Relaxed point defects in Cu2ZnSiS4 (I-4)

Each is one defect in a periodic cell, named by the atoms that it adds and removes. Nearby atoms may have rearranged, and its site needn't be the most stable one. Unless it was free, the lattice is the bulk crystal's, which may come from another functional.

One Cu vacancy (Cu15S32Si8Zn8), relaxed in r2SCAN:
63
Lattice="-10.5243 0 0 0 -10.5243 0 15.7864 15.7864 10.3523" pbc="T T T"
Si -7.897 -7.896 0.028
Cu -5.262 -5.262 0
Si -2.627 -2.628 0.028
Cu -5.262 0 0.002
S -6.612 -6.651 1.239
S -1.375 -6.66 1.234
S -3.913 -3.873 1.239
S 1.375 -3.864 1.234
S -6.622 -1.414 1.235
S -1.359 -1.403 1.179
S -3.902 1.414 1.235
S 1.359 1.403 1.179
Zn -2.606 -0.033 2.53
Zn 2.606 0.033 2.53
Zn -2.634 -5.264 2.587
Zn 2.634 -5.26 2.587
Cu -5.263 -2.632 2.598
Cu -0.025 -2.618 2.554
Cu -5.261 2.632 2.598
Cu 0.025 2.618 2.554
S -1.227 -3.995 3.939
S -4.026 -1.258 3.938
S 1.233 -1.266 3.918
S -1.233 1.266 3.918
S 4.026 1.258 3.938
S 1.227 3.995 3.939
S 4.036 -4.001 3.958
S -4.036 4.001 3.958
Si 0 0 5.148
Cu 2.626 -2.623 5.174
Si 5.262 0 5.176
Cu -2.626 2.623 5.174
Cu 2.639 2.636 5.178
Si 0 5.262 5.176
Si 5.262 5.262 5.205
Cu 7.885 7.888 5.178
S 1.261 1.226 6.395
S 6.521 1.236 6.414
S 3.996 4.029 6.434
S 9.257 4.035 6.413
S 1.267 6.489 6.413
S 6.528 6.495 6.434
S 4.004 9.288 6.414
S 9.263 9.299 6.395
Zn 10.526 2.628 7.766
Zn 5.295 2.656 7.822
Cu 7.88 5.237 7.799
Cu 2.644 5.287 7.799
Zn 5.229 7.868 7.822
Zn 10.522 7.896 7.766
Cu 2.63 10.525 7.754
Cu 7.894 10.523 7.754
S 11.922 3.887 9.119
S 9.127 6.637 9.119
S 6.676 9.164 9.117
S 11.914 9.175 9.113
S 3.848 11.885 9.117
S 9.135 11.874 9.113
S 6.665 3.903 9.174
S 3.86 6.621 9.174
Si 13.158 7.89 10.324
Si 7.89 13.159 10.324
Cu 5.262 10.524 10.35
